Relaxed surfaces of Zr5GeSc2Se14 (P-1)

Miller indices refer to the conventional cell with roughly a = 10.1 Å, b = 10.1 Å, c = 7.5 Å, alpha = 61.3°, beta = 112.6°, gamma = 120.0°. A slab's termination, or an adsorbate's site, needn't be the most stable one. Unless it was free, the lattice is the bulk crystal's, which may come from another functional.

A (001) slab (4 Ge, 8 Sc, 56 Se and 20 Zr atoms), relaxed in r2SCAN:
88
Lattice="10.1371 0 0 -0.0121 17.571 0 0 0 28.1096" pbc="T T F"
Ge 9.415 3.756 7.938
Se 5.755 10.833 9.126
Se 2.156 12.046 9.076
Se 8.58 13.373 9.067
Se 4.972 14.655 9.143
Se 1.4 15.998 9.122
Se 6.534 7.125 9.211
Se 2.892 8.262 9.209
Se 9.384 9.59 9.207
Se 7.955 17.147 9.226
Se 4.37 0.904 9.258
Se 0.707 2.134 9.29
Se 7.316 3.32 9.271
Se 3.591 4.602 9.262
Se 10.105 5.797 9.309
Sc 0.707 13.767 10.428
Zr 7.872 11.33 10.626
Zr 7.116 14.956 10.643
Sc 5.815 5.091 10.715
Zr 5.05 8.83 10.706
Zr 1.493 10.035 10.653
Sc 4.276 12.501 10.662
Zr 3.548 16.328 10.662
Zr 8.605 7.604 10.835
Zr 10.099 17.505 10.814
Zr 6.545 1.128 10.856
Zr 2.979 2.58 10.86
Zr 2.213 6.239 10.888
Sc 9.405 3.745 11.112
Se 10.116 11.721 12.204
Se 6.482 12.945 12.228
Se 2.813 14.212 12.198
Se 9.363 15.389 12.234
Se 2.149 0.416 12.287
Se 5.144 2.921 12.322
Se 4.361 6.738 12.346
Se 0.704 7.953 12.28
Se 7.191 9.273 12.305
Se 3.583 10.445 12.254
Se 5.731 16.646 12.283
Se 8.673 1.566 12.412
Se 1.522 4.178 12.448
Se 7.922 5.504 12.4
Ge 0.696 13.725 13.765
Ge 5.783 5.107 14.344
Se 8.694 13.328 15.71
Se 4.957 14.654 15.662
Se 7.943 17.266 15.697
Se 4.342 0.845 15.823
Se 0.748 2.186 15.826
Se 9.425 9.559 15.805
Se 5.776 10.879 15.83
Se 2.118 12.094 15.764
Se 1.335 15.911 15.787
Se 7.253 3.443 15.875
Se 3.667 4.62 15.911
Se -0.003 5.887 15.882
Se 6.5 7.11 15.906
Se 2.897 8.387 15.855
Sc 7.211 15.086 16.998
Zr 4.266 12.593 17.221
Zr 3.5 16.252 17.25
Zr 10.083 0.133 17.254
Zr 6.517 1.326 17.296
Zr 8.011 11.228 17.275
Zr 2.931 2.504 17.447
Sc 2.203 6.33 17.447
Zr 1.43 10.002 17.403
Sc 0.664 13.741 17.395
Zr 9.5 3.876 17.467
Zr 8.744 7.502 17.484
Zr 4.986 8.797 17.457
Sc 5.772 5.065 17.682
Se 6.511 13.035 18.801
Se 2.888 14.23 18.848
Se 9.3 15.512 18.839
Se 5.772 16.698 18.819
Se 2.122 0.357 18.852
Se 8.661 1.684 18.884
Se 7.232 9.242 18.903
Se 3.587 10.57 18.901
Se 10.082 11.706 18.899
Se 5.079 2.834 18.988
Se 1.507 4.177 18.966
Se 8.036 5.459 19.043
Se 4.323 6.785 19.034
Se 0.724 7.999 18.983
Ge 7.201 15.076 20.171

A (212) slab (5 Ge, 10 Sc, 70 Se and 25 Zr atoms), relaxed in r2SCAN:
110
Lattice="14.8304 0 0 6.0263 16.8742 0 0 0 25.1357" pbc="T T F"
Se 14.376 6.653 7.472
Se 5.549 11.076 7.48
Se 8.861 13.736 7.525
Se 11.441 4.203 7.642
Se 17.358 8.95 7.636
Se 18.401 14.083 7.625
Se 8.324 1.926 7.693
Sc 6.256 13.648 7.698
Se 11.588 16.258 7.724
Se 6.251 16.316 7.754
Se 9.167 6.999 7.883
Se 15.187 11.806 7.887
Se 3.174 2.131 7.997
Se 12.114 9.451 7.971
Ge 4.566 6.489 8.121
Zr 11.748 6.908 8.164
Zr 14.683 9.273 8.179
Zr 17.72 11.544 8.175
Sc 8.92 16.429 8.191
Zr 8.869 4.47 8.342
Zr 5.664 1.957 8.386
Se 6.175 4.609 8.475
Ge 19.416 15.551 9.447
Se 11.463 1.017 9.845
Se 14.543 3.374 9.804
Se 2.793 5.833 9.868
Se 5.65 8.14 9.866
Se 8.67 10.585 9.853
Se 14.572 15.517 9.912
Sc 14.907 5.99 9.982
Zr 6.028 10.859 10.046
Se 11.709 13.034 9.971
Zr 9.07 13.288 10.116
Zr 11.931 3.58 10.217
Zr 8.844 1.23 10.337
Sc 17.774 8.55 10.322
Zr 11.93 15.689 10.299
Se 6.32 13.494 10.372
Se 12.181 6.327 10.632
Se 15.119 8.754 10.656
Se 18.181 11.205 10.65
Se 9.238 15.879 10.708
Se 9.252 3.965 10.799
Se 6.13 1.492 10.863
Se 14.534 0.381 12.171
Se 8.606 7.594 12.22
Se 17.567 14.821 12.226
Se 2.704 2.849 12.297
Se 14.538 12.406 12.29
Se 5.689 5.209 12.377
Se 11.569 10 12.415
Zr 14.835 2.981 12.462
Zr 8.886 10.257 12.481
Sc 11.834 0.627 12.58
Zr 5.961 7.861 12.568
Ge 13.376 7.861 12.568
Sc 14.918 15.094 12.555
Zr 3.036 5.464 12.655
Se 15.183 5.721 12.721
Zr 11.917 12.74 12.673
Se 12.214 3.315 12.846
Se 6.232 10.512 12.758
Se 9.218 12.872 12.839
Se 9.184 0.9 12.909
Se 3.315 8.127 12.916
Se 12.218 15.34 12.965
Se 17.5 11.756 14.337
Se 5.792 14.229 14.273
Se 8.71 16.717 14.428
Se 8.571 4.516 14.486
Se 11.633 6.967 14.48
Se 14.571 9.395 14.504
Zr 14.822 0.032 14.836
Se 5.601 2.228 14.763
Sc 8.978 7.171 14.813
Zr 17.907 14.491 14.799
Zr 14.821 12.141 14.918
Zr 2.851 2.433 15.02
Zr 5.894 4.862 15.09
Se 12.18 0.204 15.223
Se 15.043 2.687 15.165
Sc 11.844 9.731 15.154
Se 3.251 5.136 15.283
Se 6.272 7.582 15.269
Se 9.129 9.888 15.268
Se 12.209 12.347 15.331
Se 15.289 14.704 15.291
Ge 7.336 0.17 15.689
Se 5.747 11.112 16.661
Zr 6.257 13.764 16.749
Zr 17.883 11.251 16.794
Sc 9.027 16.166 16.945
Zr 9.032 4.177 16.961
Zr 12.069 6.448 16.957
Zr 15.004 8.813 16.971
Ge 7.355 9.232 17.014
Se 8.747 13.59 17.139
Se 11.565 3.915 17.249
Se 14.638 6.27 17.164
Se 17.585 8.723 17.252
Sc 5.665 2.073 17.438
Se 18.428 13.795 17.443
Se 6.36 16.337 17.411
Se 11.696 16.28 17.381
Se 8.35 1.638 17.511
Se 9.394 6.771 17.499
Se 15.311 11.518 17.494
Se 3.06 1.985 17.611
Se 6.372 4.645 17.656
Se 12.376 9.068 17.664

A (-323) slab (5 Ge, 10 Sc, 70 Se and 25 Zr atoms), relaxed in r2SCAN:
110
Lattice="10.081 0 0 -0.1627 24.7862 0 0 0 25.0954" pbc="T T F"
Se 0.287 0.292 7.421
Se 7.812 7.333 7.492
Se 1.818 21.158 7.503
Se 9.097 3.795 7.573
Se 3.739 1.372 7.659
Se 2.399 5.058 7.7
Se 6.301 10.908 7.65
Se 5.047 14.548 7.7
Se 3.489 17.934 7.744
Se 4.974 22.945 7.678
Sc 2.371 23.756 7.667
Se 9.709 12.26 8.018
Zr 1.414 2.748 8.079
Zr 0.141 6.36 8.123
Se 1.094 8.682 8.1
Sc 8.824 9.776 8.136
Ge 0.537 16.72 8.145
Se 6.746 19.431 8.142
Zr 7.416 13.206 8.329
Se 8.268 15.798 8.285
Zr 4.363 20.401 8.287
Zr 5.889 17.007 8.458
Ge 4.681 24.754 9.454
Se 7.575 1.064 9.818
Se 8.881 22.254 9.775
Se 6.084 4.547 9.852
Se 4.607 8.138 9.866
Se 3.218 11.745 9.887
Se 1.793 15.287 9.886
Se 0.296 18.637 9.925
Sc 7.043 7.06 10.003
Zr 8.496 3.561 10.147
Zr 1.231 21.201 10.091
Zr 9.804 24.777 10.058
Zr 5.629 10.531 10.187
Zr 4.299 14.114 10.251
Se 2.226 23.702 10.327
Sc 2.895 17.74 10.462
Se 0.974 2.455 10.574
Se 9.631 5.994 10.623
Se 8.099 9.536 10.646
Se 3.754 20.306 10.742
Se 6.723 13.038 10.796
Se 5.31 16.656 10.899
Se 6.029 23.164 12.09
Se 4.721 1.897 12.245
Se 3.281 5.472 12.22
Se 1.769 9.023 12.277
Se 0.294 12.55 12.285
Se 8.883 16.11 12.362
Se 7.479 19.639 12.353
Zr 8.454 22.165 12.426
Sc 7.231 0.872 12.519
Zr 5.74 4.382 12.523
Zr 4.241 7.953 12.548
Ge 9.281 7.953 12.548
Zr 2.742 11.524 12.573
Sc 1.251 15.034 12.576
Zr 9.946 18.527 12.67
Se 0.84 21.053 12.742
Se 9.517 24.582 12.733
Se 8.188 3.355 12.81
Se 6.712 6.883 12.818
Se 5.201 10.433 12.875
Se 3.761 14.009 12.85
Se 2.29 17.528 13.006
Se 3.009 24.036 14.196
Se 1.759 2.867 14.299
Se 0.383 6.37 14.45
Se 4.564 20.386 14.353
Se 8.931 9.912 14.472
Se 7.507 13.451 14.522
Sc 5.424 22.952 14.633
Zr 4.183 1.791 14.844
Se 6.093 16.989 14.768
Zr 2.853 5.375 14.909
Zr -0.015 12.345 14.948
Zr 8.596 15.915 15.038
Zr 7.088 19.491 15.004
Sc 1.439 8.846 15.092
Se 6.688 0.619 15.21
Se 5.264 4.161 15.208
Se 3.874 7.767 15.229
Se 2.398 11.359 15.243
Se 8.023 22.055 15.17
Se 0.906 14.842 15.278
Se 9.519 18.438 15.321
Ge 3.638 15.938 15.642
Zr 2.43 23.685 16.637
Se 0.214 0.107 16.811
Zr 1.066 2.7 16.766
Zr 3.956 20.291 16.809
Sc 9.738 6.129 16.959
Se 7.388 7.223 16.996
Zr 8.34 9.546 16.972
Zr 7.068 13.158 17.017
Se 1.573 21.261 16.953
Ge 7.781 23.972 16.95
Se 8.854 3.646 17.077
Se 3.435 1.357 17.395
Se 2.18 4.998 17.445
Se 6.083 10.847 17.395
Se 4.743 14.534 17.436
Sc 5.947 16.936 17.429
Se 3.345 17.747 17.418
Se 4.83 22.758 17.351
Se 9.465 12.111 17.523
Se 0.67 8.573 17.603
Se 6.501 19.534 17.592
Se 8.195 15.613 17.675
